Relaxed structures: Fm-3m BaO(100) on Pca21 Bi2MoO6(110)

6 cells of BaO(100) on 1 of Bi2MoO6(110), with [001] along [001]; the film is strained by +3.2% and −0.8% in the plane and −0.5% along its normal. The learned potential PET-MAD placed the film on the substrate, for up to three pairs of terminations. DFT then relaxed up to 6 Å on each side of the interface, with the rest of the substrate held and the rest of the film rigid, and the same atoms of each slab alone.

The interface (42 Ba, 32 Bi, 16 Mo and 138 O atoms), relaxed in r2SCAN+rVV10:
228
Lattice="5.4732 0 0 0 17.0845 0 0 0 53.76" pbc="T T F"
O 0.697 9.064 7.303
O 3.95 1.252 7.644
O 3.897 10.589 7.811
Bi 2.597 7.65 7.894
Bi 2.861 15.904 7.963
O 0.594 2.971 8.113
O 0.784 16.944 8.35
O 1.363 6.086 8.539
Mo 5.38 1.454 8.612
Mo 5.331 9.983 8.568
O 4.263 14.313 8.601
O 1.613 14.321 8.692
O 3.959 6.139 8.761
Bi 2.696 4.416 9.274
O 0.618 11.402 9.363
Bi 2.899 12.709 9.47
O 1.978 8.911 9.56
O 4.657 8.853 9.812
O 1.846 1.679 10.032
O 3.302 16.394 10.004
Bi 0.114 15.009 10.14
O 4.658 1.554 10.277
Bi 5.405 6.489 10.359
Mo 2.803 0.761 11.149
O 4.232 4.694 11.086
O 1.545 4.79 11.058
O 4.356 13.387 11.141
O 3.235 7.248 11.203
Mo 2.844 9.025 11.18
O 1.617 13.361 11.227
O 3.429 10.749 11.253
Bi 0.113 11.794 11.99
O 1.579 17.007 12.11
Bi 5.464 3.138 12.164
O 3.255 2.133 12.269
O 1.462 9.11 12.269
O 4.285 16.804 12.629
Bi 2.745 5.552 12.789
O 0.512 6.678 12.875
O 4.203 8.818 12.901
Bi 2.813 14.094 12.987
O 0.602 14.977 13.504
O 1.545 3.982 13.747
O 4.35 12.475 13.742
O 4.282 3.95 13.843
Mo 0.102 8.211 13.836
O 1.613 12.45 13.817
Mo 0.102 16.736 13.83
O 0.512 1.454 13.997
Bi 2.755 2.344 14.571
O 0.602 9.807 14.645
O 2.032 7.604 14.774
Bi 2.813 10.823 14.77
O 2.032 16.649 14.944
O 4.769 7.452 15.226
Bi 0.076 13.278 15.4
O 4.769 16.496 15.396
O 3.339 14.294 15.525
Bi 0.018 4.673 15.599
O 3.249 5.562 16.172
O 1.545 3.067 16.327
Mo 2.839 7.365 16.339
Mo 2.839 15.89 16.333
O 4.282 3.034 16.423
O 1.613 11.626 16.427
O 4.35 11.651 16.353
O 3.339 9.124 16.665
Bi 0.076 10.007 17.183
O 3.249 0.339 17.295
O 1.467 15.283 17.269
Bi 0.018 1.394 17.379
O 1.467 7.279 17.451
O 4.203 15.068 17.905
Bi 2.755 3.869 17.976
O 0.512 4.924 18.061
O 4.203 7.063 18.086
Bi 2.813 12.34 18.173
O 0.602 13.223 18.69
O 1.545 2.228 18.933
O 4.35 10.721 18.928
O 4.282 2.196 19.029
Mo 0.102 6.457 19.022
O 1.613 10.696 19.003
Mo 0.102 14.982 19.016
O 0.512 16.785 19.183
Bi 2.755 0.59 19.757
O 0.602 8.053 19.831
O 2.032 5.85 19.959
Bi 2.813 9.069 19.956
O 2.032 14.895 20.129
O 4.769 5.697 20.412
Bi 0.076 11.524 20.585
O 4.769 14.742 20.582
O 3.339 12.54 20.71
Bi 0.018 2.919 20.785
O 3.249 3.808 21.358
O 1.545 1.313 21.512
Mo 2.839 5.611 21.525
O 4.35 9.897 21.539
Mo 2.839 14.135 21.519
O 4.282 1.28 21.608
O 1.613 9.872 21.613
O 3.339 7.37 21.851
Bi 5.468 8.246 22.366
O 1.462 13.565 22.444
O 3.267 15.679 22.485
O 1.479 5.49 22.614
Bi 5.378 16.69 22.58
O 4.18 13.285 23.017
Bi 2.713 2.129 23.128
O 0.423 3.141 23.18
O 4.268 5.434 23.255
Bi 2.679 10.647 23.322
O 0.588 11.419 23.726
O 1.49 0.511 24.238
Mo 0.06 4.634 24.209
O 4.416 8.968 24.239
Mo 0.028 13.153 24.192
O 4.221 0.445 24.256
O 1.724 8.96 24.312
O 0.409 14.949 24.44
O 0.86 6.008 25.087
Bi 2.635 15.956 25.1
O 1.907 3.468 25.171
Bi 3.11 7.387 25.256
O 1.951 12.943 25.312
O 4.549 3.956 25.496
O 4.618 12.843 25.656
Bi 5.472 1.104 25.931
Bi 0.248 9.587 25.912
Mo 2.635 3.646 26.791
O 4.639 7.944 26.786
O 1.818 8.153 26.846
O 1.309 16.595 26.799
O 4.082 16.659 26.801
Mo 2.452 12.487 26.975
O 3.347 10.978 27.125
O 2.928 5.383 27.29
O 3.691 2.346 27.352
Bi 5.281 15.063 27.462
Bi 0.78 6.436 27.563
O 0.926 12.072 27.716
O 1.204 3.325 27.761
O 3.112 13.958 27.818
O 1.455 6.976 29.549
Ba 1.999 9.858 29.517
O 5.168 15.706 29.457
Ba 4.911 1.837 29.749
Ba 2.366 16.148 29.659
Ba 4.783 12.401 29.928
O 2.179 1.517 30.211
Ba 2.048 4.256 30.206
Ba 4.391 7.177 30.2
O 4.8 9.74 30.171
O 4.708 4.336 30.313
O 2.287 12.181 30.288
O 2.185 15.709 32.432
Ba 2.081 12.845 32.642
Ba 4.884 15.656 32.603
Ba 2.107 1.359 32.745
O 4.853 1.353 32.685
O 4.665 7.111 32.722
Ba 4.75 10.028 32.727
O 4.838 12.913 32.652
Ba 4.778 4.207 32.839
O 2.031 4.322 32.791
Ba 1.93 7.176 32.855
O 2.028 9.716 32.868
O 2.054 1.42 35.483
Ba 4.791 1.42 35.483
Ba 2.054 4.268 35.483
O 4.791 4.268 35.483
O 2.054 7.115 35.483
Ba 4.791 7.115 35.483
Ba 2.054 9.963 35.483
O 4.791 9.963 35.483
O 2.054 12.81 35.483
Ba 4.791 12.81 35.483
Ba 2.054 15.657 35.483
O 4.791 15.657 35.483
Ba 2.054 1.42 38.228
O 4.791 1.42 38.228
O 2.054 4.268 38.228
Ba 4.791 4.268 38.228
Ba 2.054 7.115 38.228
O 4.791 7.115 38.228
O 2.054 9.963 38.228
Ba 4.791 9.963 38.228
Ba 2.054 12.81 38.228
O 4.791 12.81 38.228
O 2.054 15.657 38.228
Ba 4.791 15.657 38.228
O 2.054 1.42 40.972
Ba 4.791 1.42 40.972
Ba 2.054 4.268 40.972
O 4.791 4.268 40.972
O 2.054 7.115 40.972
Ba 4.791 7.115 40.972
Ba 2.054 9.963 40.972
O 4.791 9.963 40.972
O 2.054 12.81 40.972
Ba 4.791 12.81 40.972
Ba 2.054 15.657 40.972
O 4.791 15.657 40.972
Ba 2.055 1.425 43.732
Ba 4.792 4.272 43.732
Ba 2.055 7.12 43.732
Ba 4.792 9.967 43.732
Ba 2.055 12.815 43.732
Ba 4.792 15.662 43.732
O 4.783 1.415 43.79
O 2.046 4.262 43.79
O 4.783 7.109 43.79
O 2.046 9.957 43.79
O 4.783 12.804 43.79
O 2.046 15.652 43.79
O 2.05 1.399 46.307
O 4.787 4.247 46.307
O 2.05 7.094 46.307
O 4.787 9.942 46.307
O 2.05 12.789 46.307
O 4.787 15.636 46.307
Ba 4.79 1.418 46.436
Ba 2.053 4.265 46.436
Ba 4.79 7.113 46.436
Ba 2.053 9.96 46.436
Ba 4.79 12.808 46.436
Ba 2.053 15.655 46.436

The strained slab of Fm-3m BaO(100) alone (42 Ba and 42 O atoms), relaxed in r2SCAN+rVV10:
84
Lattice="5.4732 0 0 0 17.0845 0 0 0 30.24" pbc="T T F"
Ba 4.807 1.446 6.927
Ba 2.071 4.293 6.929
Ba 4.806 7.14 6.928
Ba 2.072 9.988 6.927
Ba 4.807 12.836 6.928
Ba 2.071 15.682 6.929
O 2.072 1.253 7.055
O 4.808 4.1 7.055
O 2.071 6.949 7.055
O 4.807 9.796 7.056
O 2.071 12.643 7.055
O 4.808 15.49 7.055
Ba 2.071 1.438 9.625
O 4.808 1.401 9.554
O 2.072 4.248 9.554
Ba 4.807 4.284 9.627
Ba 2.071 7.133 9.625
O 4.808 7.095 9.555
O 2.071 9.943 9.555
Ba 4.807 9.98 9.626
Ba 2.071 12.826 9.626
O 4.808 12.79 9.555
O 2.071 15.638 9.555
Ba 4.809 15.675 9.626
O 2.072 1.415 12.382
Ba 4.809 1.415 12.382
Ba 2.072 4.263 12.382
O 4.809 4.263 12.382
O 2.072 7.11 12.382
Ba 4.809 7.11 12.382
Ba 2.072 9.957 12.382
O 4.809 9.957 12.382
O 2.072 12.805 12.382
Ba 4.809 12.805 12.382
Ba 2.072 15.652 12.382
O 4.809 15.652 12.382
Ba 2.072 1.415 15.126
O 4.809 1.415 15.126
O 2.072 4.263 15.126
Ba 4.809 4.263 15.126
Ba 2.072 7.11 15.126
O 4.809 7.11 15.126
O 2.072 9.957 15.126
Ba 4.809 9.957 15.126
Ba 2.072 12.805 15.126
O 4.809 12.805 15.126
O 2.072 15.652 15.126
Ba 4.809 15.652 15.126
O 2.072 1.415 17.871
Ba 4.809 1.415 17.871
Ba 2.072 4.263 17.871
O 4.809 4.263 17.871
O 2.072 7.11 17.871
Ba 4.809 7.11 17.871
Ba 2.072 9.957 17.871
O 4.809 9.957 17.871
O 2.072 12.805 17.871
Ba 4.809 12.805 17.871
Ba 2.072 15.652 17.871
O 4.809 15.652 17.871
Ba 2.074 1.42 20.63
Ba 4.81 4.267 20.63
Ba 2.074 7.115 20.63
Ba 4.81 9.962 20.63
Ba 2.074 12.809 20.63
Ba 4.81 15.657 20.63
O 4.801 1.41 20.689
O 2.064 4.257 20.689
O 4.801 7.104 20.689
O 2.064 9.952 20.689
O 4.801 12.799 20.689
O 2.064 15.647 20.689
O 2.069 1.394 23.206
O 4.805 4.242 23.206
O 2.069 7.089 23.206
O 4.805 9.937 23.206
O 2.069 12.784 23.206
O 4.805 15.631 23.206
Ba 4.808 1.413 23.334
Ba 2.071 4.26 23.334
Ba 4.808 7.108 23.334
Ba 2.071 9.955 23.334
Ba 4.808 12.803 23.334
Ba 2.071 15.65 23.334

The interface (42 Ba, 32 Bi, 16 Mo and 138 O atoms), relaxed in r2SCAN+rVV10:
228
Lattice="5.4732 0 0 0 17.0845 0 0 0 53.76" pbc="T T F"
O 1.805 2.873 7.044
O 1.333 10.657 7.315
O 4.07 1.402 7.552
Bi 0.335 16.858 7.651
Bi 0.067 8.243 7.847
O 3.534 12.231 7.962
Mo 2.729 2.27 8.342
O 3.454 9.214 8.373
O 1.478 6.676 8.507
Mo 2.614 10.861 8.466
O 4.325 6.662 8.609
O 1.589 15.297 8.555
O 4.453 15.603 8.616
O 1.447 1.08 9.081
O 3.134 3.727 9.284
Bi 0.144 13.782 9.285
Bi 0.145 5.052 9.39
O 0.622 8.838 9.825
Bi 2.816 7.371 10.026
O 1.664 11.3 9.966
O 4.088 1.37 10.17
O 4.311 10.909 10.227
Bi 2.829 15.921 10.271
O 0.656 3.071 11.003
O 1.565 5.706 11.016
O 1.555 14.162 11.04
O 4.313 14.228 10.994
O 0.536 16.68 10.988
O 4.324 5.653 11.111
Mo 0.134 10.173 11.113
Mo 0.053 1.351 11.169
Bi 2.773 4.098 11.856
O 2.004 9.34 12.098
Bi 2.791 12.569 12.075
O 0.561 11.595 12.173
O 2.045 1.321 12.26
O 4.746 9.188 12.324
Bi 0.076 15.032 12.708
O 4.786 1.287 12.778
O 3.339 16.048 12.833
Bi 0.018 6.427 12.907
O 3.249 7.316 13.481
Mo 2.839 0.559 13.642
O 1.545 4.821 13.635
Mo 2.839 9.119 13.648
O 4.282 4.788 13.731
O 1.613 13.38 13.736
O 4.35 13.405 13.661
O 3.339 10.878 13.974
Bi 0.076 11.761 14.491
O 3.249 2.093 14.603
O 1.467 17.037 14.577
Bi 0.018 3.148 14.688
O 1.467 9.033 14.759
O 4.203 16.822 15.213
Bi 2.755 5.623 15.285
O 0.512 6.678 15.369
O 4.203 8.818 15.395
Bi 2.813 14.094 15.481
O 0.602 14.977 15.998
O 1.545 3.982 16.241
O 4.35 12.475 16.236
O 4.282 3.95 16.337
Mo 0.102 8.211 16.331
O 1.613 12.45 16.311
Mo 0.102 16.736 16.325
O 0.512 1.454 16.491
Bi 2.755 2.344 17.065
O 0.602 9.807 17.139
O 2.032 7.604 17.268
Bi 2.813 10.823 17.264
O 2.032 16.649 17.438
O 4.769 7.452 17.72
Bi 0.076 13.278 17.894
O 4.769 16.496 17.89
O 3.339 14.294 18.019
Bi 0.018 4.673 18.093
O 3.249 5.562 18.666
O 1.545 3.067 18.821
Mo 2.839 7.365 18.833
O 4.35 11.651 18.847
Mo 2.839 15.89 18.827
O 4.282 3.034 18.917
O 1.613 11.626 18.922
O 3.339 9.124 19.16
Bi 0.076 10.007 19.677
O 3.249 0.339 19.789
O 1.467 15.283 19.763
Bi 0.018 1.394 19.873
O 1.467 7.279 19.945
O 4.203 15.068 20.399
Bi 2.755 3.869 20.47
O 0.512 4.924 20.555
O 4.203 7.063 20.581
Bi 2.813 12.34 20.667
O 0.602 13.223 21.184
O 1.545 2.228 21.427
O 4.35 10.721 21.422
O 4.282 2.196 21.523
Mo 0.102 6.457 21.516
O 1.613 10.696 21.497
Mo 0.102 14.982 21.51
O 0.512 16.785 21.677
Bi 2.737 0.606 22.238
O 0.647 8.033 22.32
Bi 2.766 9.052 22.448
O 2.016 5.72 22.479
O 1.998 14.903 22.848
O 4.765 5.708 22.892
O 3.267 12.486 23.032
Bi 0.074 11.512 23.066
O 4.732 14.747 23.054
Bi 0.003 2.934 23.307
Mo 2.89 13.941 24.041
O 1.569 1.313 24.063
O 4.302 1.281 24.138
O 3.381 3.857 24.074
Mo 2.834 5.645 24.06
O 1.573 9.914 24.109
O 4.307 9.96 24.149
O 3.212 7.46 24.195
Bi 5.411 8.219 24.968
O 1.63 13.246 25.027
Bi 0.123 16.783 25.125
O 1.503 5.576 25.18
O 4.489 12.802 25.201
O 3.416 15.3 25.288
Bi 2.861 2.016 25.747
O 4.33 5.818 25.723
O 0.425 3.18 25.826
Bi 2.787 10.462 25.825
O 1.633 0.329 26.614
O 1.399 8.907 26.636
O 4.277 0.393 26.672
Mo 5.264 4.622 26.702
O 4.109 8.854 26.659
Mo 5.412 13.179 26.716
O 0.612 14.845 26.95
O 0.987 11.893 27.283
Bi 2.94 15.888 27.263
Bi 2.65 7.441 27.478
O 4.029 3.922 27.724
O 0.88 5.44 27.813
O 4.078 13.176 27.858
O 2.489 8.222 29.4
Ba 2.324 11.631 29.862
Ba 5.151 8.636 29.999
Ba 4.919 2.602 30.115
Ba 2.258 5.166 30.198
O 4.992 11.076 30.317
Ba 4.971 14.277 30.276
O 2.186 14.098 30.412
O 4.754 16.829 30.416
Ba 2.127 17.035 30.449
O 2.166 2.568 30.48
O 4.903 5.161 30.511
O 5.058 8.435 32.66
Ba 4.988 5.596 32.912
O 2.24 5.673 32.916
Ba 2.292 8.435 32.94
O 2.27 11.16 32.896
Ba 5.008 11.267 32.866
O 4.97 14.076 32.935
O 4.951 2.6 33
Ba 2.222 2.777 33.03
Ba 2.241 14.05 32.999
O 2.188 16.937 32.971
Ba 4.931 16.997 33.035
O 2.242 2.706 35.709
Ba 4.979 2.706 35.709
Ba 2.242 5.554 35.709
O 4.979 5.554 35.709
O 2.242 8.401 35.709
Ba 4.979 8.401 35.709
Ba 2.242 11.248 35.709
O 4.979 11.248 35.709
O 2.242 14.096 35.709
Ba 4.979 14.096 35.709
Ba 2.242 16.943 35.709
O 4.979 16.943 35.709
Ba 2.242 2.706 38.454
O 4.979 2.706 38.454
O 2.242 5.554 38.454
Ba 4.979 5.554 38.454
Ba 2.242 8.401 38.454
O 4.979 8.401 38.454
O 2.242 11.248 38.454
Ba 4.979 11.248 38.454
Ba 2.242 14.096 38.454
O 4.979 14.096 38.454
O 2.242 16.943 38.454
Ba 4.979 16.943 38.454
O 2.242 2.706 41.199
Ba 4.979 2.706 41.199
Ba 2.242 5.554 41.199
O 4.979 5.554 41.199
O 2.242 8.401 41.199
Ba 4.979 8.401 41.199
Ba 2.242 11.248 41.199
O 4.979 11.248 41.199
O 2.242 14.096 41.199
Ba 4.979 14.096 41.199
Ba 2.242 16.943 41.199
O 4.979 16.943 41.199
Ba 2.243 2.711 43.958
O 4.971 2.701 44.016
O 2.234 5.548 44.016
Ba 4.98 5.558 43.958
Ba 2.243 8.406 43.958
O 4.971 8.396 44.016
O 2.234 11.243 44.016
Ba 4.98 11.253 43.958
Ba 2.243 14.101 43.958
O 4.971 14.09 44.016
O 2.234 16.938 44.016
Ba 4.98 16.948 43.958
O 2.239 2.685 46.533
O 4.975 5.533 46.533
O 2.239 8.38 46.533
O 4.975 11.228 46.533
O 2.239 14.075 46.533
O 4.975 16.922 46.533
Ba 4.978 2.704 46.662
Ba 2.241 5.551 46.662
Ba 4.978 8.399 46.662
Ba 2.241 11.246 46.662
Ba 4.978 14.094 46.662
Ba 2.241 16.941 46.662
